Relaxed structures from a DFT study of gaseous PdI; name: palladium monoiodide

They can include metastable forms and fragments. An ion may have rearranged or come apart. Learned potentials proposed many of the starting structures.

The neutral form of PdI (1 I and 1 Pd atoms, doublet), relaxed in ωB97X-D3(BJ):
2
pbc="F F F"
Pd 1.051 -0.286 -0.629
I -1.051 0.286 0.629

The cation of PdI (1 I and 1 Pd atoms, charge +1, triplet), relaxed in ωB97X-D3(BJ):
2
pbc="F F F"
Pd 1.059 -0.31 -0.62
I -1.059 0.31 0.62

The anion of PdI (1 I and 1 Pd atoms, charge -1, singlet), relaxed in ωB97X-D3(BJ):
2
pbc="F F F"
Pd 1.064 -0.312 -0.623
I -1.064 0.312 0.623
